Relaxed structures from a DFT study of Li on Zr's site at the I2 stacking fault on (0001) in Zr (P63/mmc)

They can include metastable forms and reference structures, such as a clean host or a free molecule. Learned potentials proposed many of the starting structures, and made any amorphous part.

A guest at one site (LiZr119), relaxed in r2SCAN:
120
Lattice="9.7341 -5.62 0 0 11.24 0 -1.6224 -0.9367 25.819" pbc="T T T"
Zr 6.483 -3.745 2.554
Zr 1.612 -0.931 2.562
Zr 4.867 -0.941 2.563
Zr 8.113 -0.935 2.562
Zr -0.001 1.861 2.562
Zr 3.248 1.875 2.554
Zr 6.484 1.873 2.563
Zr 1.618 4.685 2.563
Zr 4.864 4.678 2.563
Zr 8.119 4.688 2.562
Zr -0.002 7.487 2.554
Zr 3.247 7.494 2.562
Zr 4.865 -2.81 5.137
Zr 8.116 -2.813 5.128
Zr 3.239 -0.002 5.129
Zr 6.489 -0.001 5.145
Zr 1.618 2.807 5.129
Zr 4.867 2.81 5.139
Zr 8.111 2.815 5.129
Zr -0.001 5.618 5.137
Zr 3.244 5.62 5.145
Zr 6.493 5.617 5.129
Zr 1.622 8.435 5.128
Zr -0.001 -0.001 5.188
Zr 6.484 -3.749 7.7
Zr 8.104 -0.952 7.729
Zr 1.615 -0.939 7.701
Zr 4.852 -0.931 7.729
Zr -0.006 1.869 7.701
Zr 3.24 1.871 7.7
Zr 6.497 1.875 7.729
Zr 1.62 4.667 7.729
Zr 4.872 4.689 7.729
Zr 8.108 4.681 7.702
Zr -0.004 7.49 7.7
Zr 3.227 7.495 7.729
Zr 4.879 -2.824 10.3
Zr 8.105 -2.8 10.309
Li -0.003 -0.002 10.298
Zr 3.247 -0.01 10.309
Zr 6.482 -0.005 10.308
Zr 1.615 2.817 10.309
Zr 4.842 2.796 10.301
Zr 8.096 2.802 10.309
Zr -0.006 5.638 10.3
Zr 3.237 5.616 10.308
Zr 6.475 5.611 10.309
Zr 1.628 8.42 10.309
Zr 8.11 -4.675 12.902
Zr 3.276 -1.883 12.9
Zr 6.511 -1.875 12.889
Zr 1.64 0.947 12.903
Zr 4.863 0.93 12.889
Zr 8.116 0.956 12.888
Zr 3.237 3.746 12.889
Zr 6.471 3.736 12.902
Zr 0.007 3.779 12.9
Zr 1.632 6.576 12.889
Zr 4.886 6.551 12.888
Zr 0.006 9.361 12.902
Zr 6.506 -3.75 15.468
Zr 1.623 -0.932 15.462
Zr 4.877 -0.934 15.481
Zr 8.116 -0.929 15.481
Zr 0.005 1.871 15.462
Zr 3.239 1.87 15.469
Zr 6.492 1.873 15.481
Zr 1.629 4.691 15.481
Zr 4.868 4.686 15.481
Zr 8.122 4.689 15.462
Zr 0.005 7.51 15.468
Zr 3.253 7.494 15.481
Zr 8.117 -4.684 18.065
Zr 3.243 -1.87 18.065
Zr 6.49 -1.874 18.064
Zr 1.622 0.936 18.065
Zr 4.868 0.94 18.065
Zr 8.115 0.937 18.064
Zr 0.002 3.744 18.065
Zr 3.248 3.746 18.065
Zr 6.496 3.75 18.066
Zr 1.622 6.558 18.064
Zr 4.869 6.559 18.064
Zr 0.002 9.371 18.065
Zr 6.489 -3.747 20.639
Zr 1.623 -0.937 20.64
Zr 4.867 -0.937 20.639
Zr 8.112 -0.937 20.639
Zr 0 1.874 20.64
Zr 3.245 1.873 20.64
Zr 6.489 1.874 20.638
Zr 1.622 4.684 20.639
Zr 4.868 4.683 20.638
Zr 8.112 4.684 20.643
Zr 0 7.493 20.639
Zr 3.244 7.494 20.639
Zr 8.11 -4.683 23.221
Zr 3.245 -1.873 23.221
Zr 6.487 -1.875 23.22
Zr 1.62 0.935 23.218
Zr 4.867 0.935 23.22
Zr 8.11 0.937 23.218
Zr 0.001 3.746 23.221
Zr 3.243 3.748 23.22
Zr 6.487 3.745 23.224
Zr 1.619 6.555 23.22
Zr 4.866 6.555 23.218
Zr 0 9.365 23.221
Zr 6.489 -3.747 25.799
Zr -1.622 -0.936 25.797
Zr 1.624 -0.937 25.799
Zr 4.868 -0.936 25.804
Zr 8.112 -0.938 25.795
Zr 0.001 1.874 25.799
Zr 3.247 1.874 25.795
Zr 6.489 1.873 25.799
Zr 1.623 4.684 25.804
Zr 4.866 4.683 25.799
Zr 0 7.493 25.799
Zr 3.244 7.494 25.795

A guest at one site (LiZr119), relaxed in r2SCAN:
120
Lattice="9.7341 -5.62 0 0 11.24 0 -1.6224 -0.9367 25.819" pbc="T T T"
Zr 6.489 -3.747 2.567
Zr 1.634 -0.93 2.557
Zr 4.853 -0.93 2.557
Zr 8.11 -0.937 2.568
Zr 0.012 1.88 2.557
Zr 3.243 1.872 2.644
Zr 6.477 1.879 2.557
Zr 1.622 4.668 2.557
Zr 4.866 4.67 2.557
Zr 8.111 4.683 2.568
Zr -0.001 7.494 2.567
Zr 3.244 7.492 2.568
Zr 4.875 -2.794 5.131
Zr 8.121 -2.829 5.133
Zr -0.01 -0.006 5.116
Zr 6.494 -0.006 5.117
Zr 8.099 2.791 5.133
Zr 0.018 5.619 5.131
Zr 3.242 5.627 5.117
Zr 6.466 5.618 5.133
Zr 1.611 8.447 5.133
Zr 3.241 -0.008 5.162
Zr 1.614 2.811 5.162
Zr 4.87 2.812 5.162
Zr 6.484 -3.749 7.725
Zr 8.141 -0.957 7.72
Zr 1.57 -0.918 7.718
Zr 4.91 -0.919 7.718
Zr -0.01 1.819 7.718
Zr 6.488 1.819 7.718
Li 3.24 1.871 7.712
Zr 1.659 4.712 7.718
Zr 4.819 4.71 7.718
Zr 8.074 4.662 7.72
Zr -0.005 7.489 7.725
Zr 3.241 7.529 7.72
Zr 4.868 -2.803 10.309
Zr 8.112 -2.824 10.307
Zr -0.019 -0.011 10.316
Zr 3.239 -0.013 10.261
Zr 6.498 -0.012 10.316
Zr 1.609 2.812 10.261
Zr 4.871 2.812 10.261
Zr 8.101 2.795 10.307
Zr 0.007 5.618 10.309
Zr 3.239 5.634 10.316
Zr 6.471 5.618 10.307
Zr 1.61 8.437 10.307
Zr 8.114 -4.68 12.9
Zr 3.249 -1.85 12.866
Zr 6.496 -1.872 12.902
Zr 1.637 0.945 12.857
Zr 4.86 0.944 12.857
Zr 8.119 0.94 12.901
Zr 0.022 3.739 12.866
Zr 3.248 3.737 12.857
Zr 6.476 3.739 12.866
Zr 1.626 6.562 12.902
Zr 4.873 6.562 12.901
Zr 0.004 9.367 12.9
Zr 6.495 -3.744 15.491
Zr 1.628 -0.927 15.468
Zr 4.872 -0.928 15.468
Zr 8.125 -0.938 15.479
Zr 0.011 1.873 15.468
Zr 3.249 1.876 15.463
Zr 6.489 1.874 15.468
Zr 1.633 4.683 15.468
Zr 4.868 4.683 15.468
Zr 8.108 4.681 15.477
Zr 0.005 7.496 15.491
Zr 3.25 7.506 15.479
Zr 8.116 -4.682 18.067
Zr 3.246 -1.871 18.062
Zr 6.49 -1.87 18.069
Zr 1.625 0.938 18.064
Zr 4.867 0.939 18.062
Zr 8.11 0.938 18.068
Zr 0.002 3.747 18.062
Zr 3.247 3.746 18.062
Zr 6.49 3.747 18.063
Zr 1.625 6.555 18.069
Zr 4.867 6.555 18.068
Zr 0.003 9.37 18.067
Zr 6.491 -3.748 20.644
Zr 1.625 -0.936 20.641
Zr 4.866 -0.933 20.638
Zr 8.117 -0.936 20.642
Zr 0.002 1.875 20.641
Zr 3.248 1.875 20.643
Zr 6.489 1.872 20.64
Zr 1.625 4.681 20.638
Zr 4.865 4.684 20.64
Zr 8.114 4.685 20.639
Zr 0 7.496 20.644
Zr 3.248 7.498 20.642
Zr 8.114 -4.683 23.224
Zr 3.243 -1.872 23.224
Zr 6.488 -1.873 23.219
Zr 1.623 0.937 23.224
Zr 4.866 0.938 23.224
Zr 8.111 0.937 23.228
Zr 0 3.744 23.224
Zr 3.246 3.745 23.224
Zr 6.49 3.747 23.217
Zr 1.622 6.556 23.219
Zr 4.867 6.556 23.228
Zr 0.001 9.368 23.224
Zr 6.491 -3.74 25.803
Zr 1.622 -0.921 25.812
Zr 4.873 -0.939 25.798
Zr 8.108 -0.94 25.802
Zr 0.014 1.865 25.812
Zr 3.232 1.866 25.813
Zr 6.489 1.88 25.803
Zr 1.623 4.69 25.798
Zr 4.873 4.679 25.803
Zr 8.106 4.68 25.798
Zr 0.006 7.492 25.803
Zr 3.24 7.492 25.802

A guest at one site (LiZr119), relaxed in r2SCAN:
120
Lattice="9.7341 -5.62 0 0 11.24 0 -1.6224 -0.9367 25.819" pbc="T T T"
Zr 3.244 -0.003 0.005
Zr 1.619 2.81 0.005
Zr 4.869 2.811 0.005
Zr 6.488 -3.747 2.556
Zr 1.595 -0.909 2.559
Zr 4.892 -0.91 2.558
Zr 8.126 -0.945 2.556
Zr 0.01 1.836 2.559
Zr 6.475 1.836 2.558
Li 3.242 1.872 2.554
Zr 1.658 4.691 2.558
Zr 4.827 4.69 2.558
Zr 8.095 4.674 2.556
Zr -0.001 7.492 2.556
Zr 3.244 7.509 2.556
Zr 4.87 -2.792 5.125
Zr 8.124 -2.826 5.124
Zr -0.007 -0.004 5.144
Zr 3.242 -0.003 5.099
Zr 6.49 -0.004 5.143
Zr 1.618 2.809 5.099
Zr 4.866 2.809 5.099
Zr 8.095 2.794 5.124
Zr 0.017 5.613 5.125
Zr 3.241 5.623 5.143
Zr 6.467 5.613 5.124
Zr 1.615 8.449 5.124
Zr 3.238 1.87 7.628
Zr 6.484 -3.75 7.703
Zr 1.628 -0.933 7.717
Zr 4.848 -0.933 7.718
Zr 8.099 -0.937 7.709
Zr 0.006 1.876 7.717
Zr 6.472 1.876 7.717
Zr 1.616 4.665 7.718
Zr 4.86 4.667 7.717
Zr 8.11 4.683 7.708
Zr -0.006 7.49 7.703
Zr 3.238 7.482 7.709
Zr 4.861 -2.817 10.296
Zr 8.103 -2.81 10.295
Zr -0.009 -0.005 10.307
Zr 3.238 0.007 10.289
Zr 6.488 -0.005 10.307
Zr 1.625 2.801 10.289
Zr 4.853 2.802 10.288
Zr 8.11 2.809 10.296
Zr -0.009 5.618 10.296
Zr 3.239 5.621 10.307
Zr 6.488 5.619 10.296
Zr 1.618 8.422 10.295
Zr 8.116 -4.679 12.893
Zr 3.25 -1.868 12.886
Zr 6.496 -1.871 12.893
Zr 1.63 0.941 12.893
Zr 4.872 0.942 12.89
Zr 8.12 0.94 12.894
Zr 0.007 3.748 12.886
Zr 3.252 3.749 12.89
Zr 6.494 3.75 12.886
Zr 1.627 6.561 12.893
Zr 4.874 6.562 12.894
Zr 0.006 9.368 12.893
Zr 6.496 -3.746 15.485
Zr 1.629 -0.934 15.483
Zr 4.871 -0.932 15.478
Zr 8.122 -0.933 15.482
Zr 0.006 1.878 15.483
Zr 3.252 1.878 15.484
Zr 6.495 1.875 15.48
Zr 1.628 4.684 15.478
Zr 4.871 4.687 15.48
Zr 8.118 4.687 15.479
Zr 0.004 7.499 15.485
Zr 3.253 7.5 15.482
Zr 8.116 -4.682 18.074
Zr 3.246 -1.871 18.072
Zr 6.491 -1.872 18.067
Zr 1.626 0.939 18.074
Zr 4.87 0.939 18.073
Zr 8.114 0.938 18.076
Zr 0.002 3.746 18.072
Zr 3.248 3.748 18.073
Zr 6.493 3.749 18.066
Zr 1.625 6.557 18.067
Zr 4.87 6.557 18.076
Zr 0.003 9.369 18.074
Zr 6.492 -3.74 20.648
Zr 4.874 -0.939 20.642
Zr 8.108 -0.939 20.648
Zr 6.491 1.881 20.649
Zr 1.624 4.691 20.642
Zr 4.874 4.681 20.649
Zr 8.107 4.681 20.643
Zr 0.007 7.492 20.648
Zr 3.241 7.491 20.648
Zr 1.623 -0.921 20.657
Zr 0.014 1.867 20.657
Zr 3.234 1.867 20.658
Zr 8.123 -4.677 23.221
Zr 3.233 -1.866 23.219
Zr 6.487 -1.872 23.233
Zr 4.857 0.943 23.22
Zr 8.112 0.937 23.231
Zr 0 3.733 23.219
Zr 3.245 3.735 23.22
Zr 6.491 3.748 23.233
Zr 1.622 6.554 23.233
Zr 4.868 6.557 23.231
Zr 0.011 9.373 23.221
Zr 1.623 0.937 23.306
Zr 6.505 -3.764 25.802
Zr 3.252 -3.725 25.8
Zr 4.868 -0.938 25.786
Zr 6.474 1.856 25.802
Zr -1.6 4.679 25.8
Zr 1.622 4.685 25.786
Zr 4.844 4.679 25.802
Zr 8.109 4.682 25.786
Zr -0.007 7.515 25.802

A guest at one site (LiZr119), relaxed in r2SCAN:
120
Lattice="9.7341 -5.62 0 0 11.24 0 -1.6224 -0.9367 25.819" pbc="T T T"
Zr 1.625 -0.938 2.527
Zr 0 1.877 2.527
Zr 8.107 4.681 2.527
Zr 6.488 -3.746 2.568
Zr 8.103 -0.958 2.553
Zr 4.851 -0.921 2.552
Zr 3.246 1.874 2.568
Zr 6.511 1.877 2.551
Zr 1.628 4.661 2.552
Zr 4.881 4.7 2.551
Zr 0 7.492 2.568
Zr 3.222 7.497 2.553
Zr -0.003 -0.002 5.04
Zr 4.868 -2.813 5.117
Zr 8.12 -2.817 5.131
Zr 3.231 -0.007 5.13
Zr 6.486 -0.001 5.12
Zr 1.609 2.802 5.13
Zr 4.863 2.807 5.117
Zr 8.109 2.819 5.13
Zr -0.002 5.622 5.117
Zr 3.242 5.618 5.12
Zr 6.496 5.613 5.13
Zr 1.62 8.441 5.131
Zr 6.475 -3.744 7.717
Zr 4.862 -0.95 7.711
Zr 1.603 -0.932 7.701
Zr 8.113 -0.934 7.711
Zr -0.005 1.854 7.701
Zr 3.249 1.876 7.716
Zr 6.474 1.873 7.712
Zr 1.608 4.685 7.711
Zr 4.859 4.67 7.712
Zr 8.12 4.688 7.698
Zr -0.005 7.48 7.717
Zr 3.248 7.493 7.711
Zr 4.862 -2.814 10.31
Zr 8.107 -2.813 10.3
Zr -0.009 -0.005 10.299
Zr 3.238 -0.005 10.298
Zr 6.483 -0.005 10.296
Zr 1.615 2.806 10.298
Zr 4.859 2.805 10.31
Zr 8.104 2.807 10.298
Zr -0.006 5.618 10.31
Zr 3.237 5.617 10.296
Zr 6.483 5.615 10.298
Zr 1.617 8.428 10.3
Zr 8.116 -4.68 12.894
Zr 3.25 -1.868 12.896
Zr 6.496 -1.87 12.895
Zr 1.626 0.939 12.889
Zr 4.873 0.936 12.894
Zr 8.115 0.943 12.892
Zr 0.007 3.748 12.896
Zr 3.247 3.752 12.894
Zr 6.496 3.751 12.898
Zr 1.629 6.561 12.895
Zr 4.874 6.556 12.892
Zr 0.005 9.369 12.894
Zr 6.496 -3.744 15.485
Zr 1.626 -0.934 15.484
Zr 4.873 -0.933 15.491
Zr 8.118 -0.932 15.479
Zr 0.004 1.875 15.484
Zr 3.249 1.876 15.478
Zr 6.493 1.876 15.486
Zr 1.629 4.687 15.491
Zr 4.871 4.685 15.486
Zr 8.117 4.686 15.485
Zr 0.005 7.498 15.485
Zr 3.252 7.496 15.479
Zr 8.115 -4.698 18.085
Zr 3.246 -1.879 18.075
Zr 6.498 -1.869 18.075
Zr 1.632 0.942 18.069
Zr 4.863 0.942 18.077
Zr 8.114 0.931 18.069
Zr 3.247 3.74 18.077
Zr -0.004 3.751 18.075
Zr 6.506 3.756 18.086
Zr 1.63 6.562 18.075
Zr 4.863 6.561 18.069
Zr -0.011 9.376 18.085
Zr 6.503 -3.752 20.64
Zr 1.613 -0.941 20.641
Zr -0.008 1.868 20.641
Zr 6.492 1.887 20.641
Zr 4.88 4.678 20.641
Zr 0.002 7.508 20.64
Zr 4.869 -0.936 20.652
Zr 8.114 -0.932 20.653
Zr 3.244 1.873 20.655
Zr 1.624 4.685 20.652
Zr 8.114 4.685 20.73
Zr 3.25 7.493 20.653
Zr 3.231 -1.856 23.226
Zr 6.482 -1.894 23.225
Zr 1.625 0.938 23.209
Zr 4.89 0.941 23.226
Zr 8.113 0.935 23.209
Zr 0.008 3.726 23.226
Zr 3.26 3.765 23.226
Zr 1.601 6.561 23.225
Zr 4.866 6.559 23.209
Zr 8.112 -4.681 23.251
Zr 6.488 3.746 23.251
Zr 0.002 9.366 23.251
Zr 6.465 -3.775 25.796
Zr 8.111 -0.953 25.796
Li -1.622 -0.936 25.799
Zr 1.61 -0.901 25.796
Zr 4.867 -0.937 25.797
Zr 0.025 1.845 25.796
Zr 3.26 1.882 25.796
Zr 6.528 1.867 25.796
Zr 1.622 4.684 25.797
Zr 4.881 4.719 25.796
Zr -0.037 7.486 25.796
Zr 3.23 7.501 25.796
